Relaxed point defects in YBi11W4Te4O42 (P1)

Each is one defect in a periodic cell, named by the atoms that it adds and removes. Nearby atoms may have rearranged, and its site needn't be the most stable one. Unless it was free, the lattice is the bulk crystal's, which may come from another functional.

One O vacancy (Bi44O167Te16W16Y4), relaxed in r2SCAN+U:
247
Lattice="10.7353 0.0055 0.0018 16.1013 -0.1886 -10.7299 -2.6715 28.6064 0.5263" pbc="T T T"
O 21.092 1.519 -10.666
O 23.735 6.31 -10.598
O 19.078 9.941 -10.525
O 24.462 9.941 -10.527
O 18.423 13.59 -10.44
O 23.791 13.597 -10.432
Bi 18.876 17.295 -10.28
Bi 24.242 17.298 -10.278
O 16.432 21.969 -10.314
O 21.802 21.968 -10.32
Bi 18.746 23.033 -10.289
O 15.785 18.276 -10.151
Te 16.117 20.131 -10.236
Te 21.486 20.133 -10.239
O 13.956 26.613 -10.207
W 18.802 11.801 -10.139
W 24.171 11.813 -10.141
Bi 16.2 14.712 -10.137
Bi 21.562 14.718 -10.136
O 21.152 18.278 -10.148
O 17.15 8.368 -9.613
O 22.52 8.39 -9.608
O 17.373 3.94 -9.524
O 20.025 3.855 -9.46
O 14.682 3.982 -9.533
O 22.731 3.986 -9.492
O 17.2 27.65 -9.396
O 17.184 0.273 -9.26
O 14.978 12.062 -9.248
O 20.345 12.067 -9.245
O 17.738 19.777 -9.157
O 23.105 19.775 -9.157
O 22.52 27.852 -9.22
O 14.513 7.845 -9.123
O 19.879 7.867 -9.121
O 14.777 24.326 -8.956
O 20.172 24.314 -8.984
O 12.085 24.359 -8.998
O 17.46 24.362 -8.973
O 14.775 16.016 -8.893
O 17.466 15.994 -8.902
O 20.143 16.02 -8.891
O 22.834 16 -8.902
O 17.702 11.556 -8.762
O 23.071 11.559 -8.766
O 15.075 20.462 -8.606
O 20.441 20.467 -8.608
O 19.795 28.424 -8.612
O 13.623 1.646 -8.452
Bi 18.677 5.239 -8.303
Bi 13.285 5.33 -8.324
Bi 15.93 2.724 -8.208
Bi 21.481 2.753 -8.172
W 16.055 8.162 -8.228
W 21.416 8.174 -8.231
O 16.446 6.349 -7.908
O 21.813 6.36 -7.915
O 15.773 9.984 -7.848
O 21.144 9.996 -7.843
O 11.087 13.64 -7.756
O 16.452 13.639 -7.752
Bi 18.891 25.545 -7.667
Bi 13.477 25.576 -7.663
Bi 10.656 17.344 -7.598
Bi 16.026 17.344 -7.599
Te 13.434 20.175 -7.556
Te 18.802 20.188 -7.554
O 13.122 22.009 -7.643
O 18.484 22.021 -7.643
Bi 10.819 23.075 -7.623
Bi 16.156 23.109 -7.612
Te 10.738 28.415 -7.601
Te 16.181 28.435 -7.624
W 10.707 11.854 -7.459
W 16.073 11.853 -7.459
Bi 13.338 14.766 -7.458
Bi 18.706 14.765 -7.452
O 13.764 18.321 -7.467
O 19.13 18.333 -7.457
O 15.735 26.648 -7.425
O 10.57 26.603 -7.192
O 12.057 4.008 -6.852
O 17.437 3.987 -6.853
O 12.337 8.428 -6.931
O 17.7 8.432 -6.931
O 14.738 4.008 -6.838
O 20.121 3.96 -6.83
O 12.311 0.332 -6.568
O 9.163 12.109 -6.563
O 14.527 12.109 -6.563
O 12.421 28.459 -6.577
O 17.7 0.399 -6.524
O 11.816 19.817 -6.476
O 17.18 19.836 -6.475
O 9.609 7.917 -6.44
O 14.969 7.903 -6.436
O 9.4 24.317 -6.29
O 12.106 24.351 -6.283
O 14.769 24.364 -6.299
O 17.463 24.424 -6.298
O 17.714 27.748 -6.297
O 12.069 16.045 -6.219
O 17.436 16.047 -6.219
O 9.388 16.062 -6.212
O 14.758 16.063 -6.212
O 11.806 11.605 -6.082
O 17.168 11.603 -6.081
O 9.115 20.525 -5.93
O 14.476 20.511 -5.925
Bi 16.196 5.349 -5.674
Bi 10.787 5.336 -5.644
W 8.063 8.206 -5.554
Te 16.134 -0.074 -5.452
O 10.268 1.604 -5.51
W 13.428 8.22 -5.549
Bi 8.104 2.753 -5.387
Bi 13.496 2.764 -5.421
O 15.757 1.759 -5.263
O 7.68 6.39 -5.263
O 13.022 6.404 -5.227
O 8.344 10.033 -5.159
O 13.726 10.035 -5.16
O 7.688 13.684 -5.078
O 13.057 13.689 -5.069
Y 16.073 25.743 -5.065
O 11.083 22.06 -4.962
O 16.421 22.073 -4.955
Y 10.733 25.631 -4.979
O 13.857 26.708 -4.991
Bi 8.14 17.392 -4.916
Bi 13.51 17.391 -4.914
Te 10.753 20.229 -4.873
Te 16.116 20.231 -4.874
Bi 8.013 23.147 -4.927
Bi 13.404 23.15 -4.913
Te 8.102 28.413 -4.895
W 8.067 11.896 -4.777
W 13.435 11.904 -4.775
Bi 10.829 14.812 -4.773
Bi 16.198 14.815 -4.776
O 10.413 18.375 -4.784
O 15.789 18.374 -4.786
O 8.72 26.667 -4.693
O 12.047 4.083 -4.166
O 6.423 8.449 -4.241
O 11.788 8.489 -4.245
O 6.683 4.083 -4.137
O 9.371 4.053 -4.139
O 14.738 4.069 -4.145
O 9.61 12.157 -3.881
O 14.978 12.165 -3.879
O 11.765 27.985 -3.916
O 6.458 0.132 -3.802
O 11.802 0.3 -3.819
O 14.519 7.95 -3.751
O 9.154 7.954 -3.761
O 7.004 19.879 -3.798
O 12.369 19.865 -3.788
O 6.457 27.888 -3.783
O 6.727 24.499 -3.654
O 9.434 24.374 -3.582
O 12.104 24.437 -3.599
O 4.072 24.469 -3.628
O 6.732 16.089 -3.538
O 9.408 16.115 -3.527
O 12.099 16.093 -3.537
O 14.776 16.115 -3.527
O 6.965 11.657 -3.399
O 12.334 11.651 -3.4
O 4.343 20.549 -3.242
O 9.707 20.568 -3.247
O 13.781 1.783 -2.966
Bi 13.299 5.44 -2.984
O 8.447 1.706 -2.946
Bi 7.947 5.409 -2.928
W 5.319 8.274 -2.86
W 10.69 8.27 -2.867
Bi 5.279 2.785 -2.85
Bi 10.654 2.806 -2.789
O 11.103 6.453 -2.561
O 5.716 6.454 -2.507
O 5.041 10.084 -2.491
O 10.404 10.084 -2.472
O 5.714 13.742 -2.381
O 11.086 13.739 -2.39
O 2.396 22.104 -2.278
O 7.754 22.112 -2.275
Bi 5.436 23.206 -2.303
Bi 2.775 25.663 -2.264
Bi 8.158 25.657 -2.307
Bi 5.291 17.437 -2.233
Bi 10.66 17.443 -2.232
Te 2.701 20.27 -2.19
Te 8.067 20.279 -2.193
Bi 10.808 23.175 -2.223
Te 5.403 28.485 -2.206
Te 10.765 28.548 -2.25
W 5.341 11.959 -2.094
W 10.706 11.955 -2.093
Bi 2.603 14.858 -2.09
Bi 7.976 14.867 -2.092
O 3.026 18.415 -2.095
O 8.398 18.425 -2.106
O 5.075 26.671 -1.929
O 10.476 26.731 -1.939
O 6.968 8.537 -1.561
O 12.333 8.528 -1.561
O 4.046 4.08 -1.468
O 9.415 4.113 -1.486
O 12.102 4.137 -1.478
O 6.727 4.17 -1.467
O 1.722 28.372 -1.276
O 12.353 0.456 -1.201
O 3.796 12.201 -1.198
O 9.161 12.211 -1.198
O 7.015 0.424 -1.145
O 4.239 8.012 -1.069
O 9.597 7.987 -1.076
O 1.078 19.926 -1.111
O 6.451 19.917 -1.11
O 7.026 28.173 -1.121
O 4.026 24.387 -0.955
O 1.334 16.137 -0.854
O 6.702 16.142 -0.854
O 9.405 24.425 -0.916
O 1.359 24.48 -0.903
O 6.726 24.465 -0.938
O 4.022 16.156 -0.847
O 9.391 16.161 -0.848
O 1.066 11.7 -0.718
O 6.438 11.698 -0.718
O 3.744 20.605 -0.56
O 9.115 20.617 -0.563
Bi 0.088 5.449 -0.281
Bi 5.449 5.488 -0.326
O 10.293 1.813 -0.156
Bi 2.749 2.875 -0.197
W 2.69 8.3 -0.179
W 8.062 8.317 -0.179
Bi 8.099 2.853 -0.133
O 2.307 6.485 0.114
Y 5.334 25.737 0.313
O 3.207 26.698 0.276
Bi 8.014 23.233 0.43
Y -0.035 25.775 0.39
Te 2.709 28.491 0.409
Te 8.092 28.602 0.451
